Relaxed crystal structures

Zr8Ni9Si7 (Cm), relaxed in r2SCAN:
{"group": "Cm", "cell": {"a": 12.898, "b": 7.625, "c": 7.213, "beta": 90.75}, "sites": [["Zr", "2a", 0.0085, 0, 0.1801], ["Zr", "2a", 0.5076, 0, 0.1871], ["Zr", "2a", 0.2644, 0, 0.326], ["Zr", "2a", 0.7581, 0, 0.3071], ["Zr", "4b", 0.4922, 0.2419, 0.8016], ["Zr", "4b", 0.2469, 0.2509, 0.6896], ["Ni", "2a", 0.0746, 0, 0.5611], ["Ni", "2a", 0.5747, 0, 0.5587], ["Ni", "2a", 0.316, 0, 0.9446], ["Ni", "2a", 0.8226, 0, 0.9329], ["Ni", "4b", 0.4311, 0.2542, 0.4269], ["Ni", "4b", 0.1791, 0.2478, 0.0619], ["Ni", "2a", 0.3862, 0, 0.6134], ["Si", "2a", 0.8914, 0, 0.6027], ["Si", "2a", 0.1358, 0, 0.8812], ["Si", "2a", 0.6399, 0, 0.8901], ["Si", "4b", 0.1145, 0.2485, 0.3875], ["Si", "4b", 0.362, 0.2495, 0.1053]]}

Nb2Ni3Si (P63/mmc), relaxed in PBEsol:
{"group": "P6_3/mmc", "cell": {"a": 4.809, "c": 7.597}, "sites": [["Nb", "4f", "1/3", "2/3", 0.0591], ["Ni", "6h", 0.8309, 0.6618, 0.25], ["Si", "2a", 0, 0, 0]]}

Nb3Ni2Si (Cmcm), relaxed in r2SCAN:
{"group": "Cmcm", "cell": {"a": 3.397, "b": 9.514, "c": 11.013}, "sites": [["Nb", "4c", 0, 0.1581, 0.25], ["Nb", "8f", 0, 0.1484, 0.5837], ["Ni", "8f", 0, 0.4222, 0.5828], ["Si", "4c", 0, 0.4342, 0.25]]}

Nb3Ni2Si (Imma), relaxed in r2SCAN:
{"group": "Imma", "cell": {"a": 7.743, "b": 7.85, "c": 11.353}, "sites": [["Nb", "16j", 0.193, 0.4449, 0.1254], ["Nb", "4e", 0, 0.25, 0.3369], ["Nb", "4e", 0, 0.25, 0.9191], ["Ni", "8i", 0.3346, 0.25, 0.9556], ["Ni", "4b", 0, 0, 0.5], ["Ni", "4d", 0.25, 0.25, 0.75], ["Si", "8h", 0, 0.5869, 0.3006]]}
